Relaxed surfaces of ReN2H (Pmn21)

Miller indices refer to the conventional cell with roughly a = 2.8 Å, b = 5.2 Å, c = 4.9 Å. A slab's termination, or an adsorbate's site, needn't be the most stable one. Unless it was free, the lattice is the bulk crystal's, which may come from another functional.

A (010) slab (6 H, 12 N and 6 Re atoms), relaxed in r2SCAN+rVV10:
24
Lattice="2.8186 0 0 0 4.8807 0 0 0 29.5198" pbc="T T F"
H 0 3.255 7.301
N 1.409 0.802 8.34
N 0 3.258 8.315
Re 1.409 2.426 9.537
Re 0 0.003 9.556
N 0 3.238 10.746
N 1.409 0.819 10.786
H 1.409 0.824 11.843
H 0 3.262 12.469
N 0 3.265 13.526
N 1.409 0.81 13.555
Re 0 0.003 14.769
Re 1.409 2.444 14.751
N 1.409 0.825 15.994
N 0 3.251 15.965
H 1.409 0.822 17.051
H 0 3.264 17.677
N 0 3.259 18.733
N 1.409 0.797 18.773
Re 1.409 2.443 19.964
Re 0 4.866 19.983
N 1.409 0.817 21.205
N 0 3.243 21.18
H 1.409 0.814 22.218
